Relaxed structures from a DFT study of a free-standing (111) film of 5 cation layers cut from monoclinic (P21/c) ZrO2; at -3% biaxial strain, bare

They can include metastable forms, forms that only their symmetry keeps from distorting, and reference structures, such as a clean host or a free molecule. Many lattices were held, and may come from another functional. Learned potentials proposed many of the starting structures, and made any amorphous part.

A bulk crystal (ZrO2), relaxed in r2SCAN+rVV10 with the lattice of the film's plane held:
{"group": "P-1", "cell": {"a": 5.053, "b": 5.181, "c": 5.199, "alpha": 91.87, "beta": 97.27, "gamma": 92.01}, "sites": [["O", "2i", 0.0866, 0.863, 0.818], ["O", "2i", 0.0875, 0.6337, 0.3186], ["O", "2i", 0.444, 0.2393, 0.4857], ["O", "2i", 0.448, 0.2599, 0.9844], ["Zr", "2i", 0.271, 0.9599, 0.2101], ["Zr", "2i", 0.2807, 0.5357, 0.7131]]}

A film (40 O and 20 Zr atoms), relaxed in r2SCAN+rVV10:
60
Lattice="7.1085 0 0 -3.0551 6.5407 0 0 0 27.9" pbc="T T F"
O -1.286 6.037 6.985
O 1.639 5.424 7.222
O -0.439 1.424 7.304
O 3.287 2.146 7.474
Zr 4.95 0.827 8.019
Zr 1.467 1.182 7.979
Zr -0.257 4.83 8.197
Zr 3.005 4.156 8.261
O 1.136 3.279 8.639
O 5.009 4.123 8.727
O 3.076 0.065 9.148
O 2.882 5.915 9.334
O 5.266 1.733 9.835
O 0.965 1.084 10.065
O 3.076 3.366 10.254
O -0.245 4.431 10.479
Zr 5.017 3.45 10.871
Zr 1.222 3.016 10.96
Zr 6.223 0.343 11.108
Zr -0.595 6.449 11.19
O -2.464 5.476 11.569
O 4.368 0.054 11.825
O -0.591 2.297 11.981
O 2.079 1.562 12.313
O 1.753 4.046 12.664
O 4.417 3.291 12.972
O -0.535 5.47 13.191
O 6.309 0.114 13.417
Zr 1.369 5.684 13.837
Zr -2.407 5.224 13.88
Zr 2.581 2.596 14.019
Zr 5.914 2.137 14.061
O 4.03 1.166 14.482
O 0.71 2.349 14.707
O 2.866 4.529 14.927
O -1.578 3.775 15.235
O -1.904 6.259 15.586
O 0.765 5.524 15.917
O 5.969 1.227 16.074
O 2.638 2.344 16.33
Zr 0.769 1.37 16.709
Zr 4.114 0.936 16.791
Zr -1.047 4.805 16.939
Zr 2.266 4.37 17.027
O 0.42 3.39 17.42
O 4.207 4.455 17.644
O 2.264 0.197 17.834
O 2.018 6.088 18.063
O 4.399 1.906 18.565
O 0.154 1.217 18.752
O 2.274 3.699 19.172
O -0.962 4.544 19.259
Zr 4.277 3.668 19.637
Zr 0.432 2.994 19.702
Zr 1.761 0.102 19.921
Zr 5.387 0.456 19.878
O 3.996 5.677 20.424
O 0.613 6.399 20.594
O 5.644 2.4 20.676
O 1.46 1.786 20.915
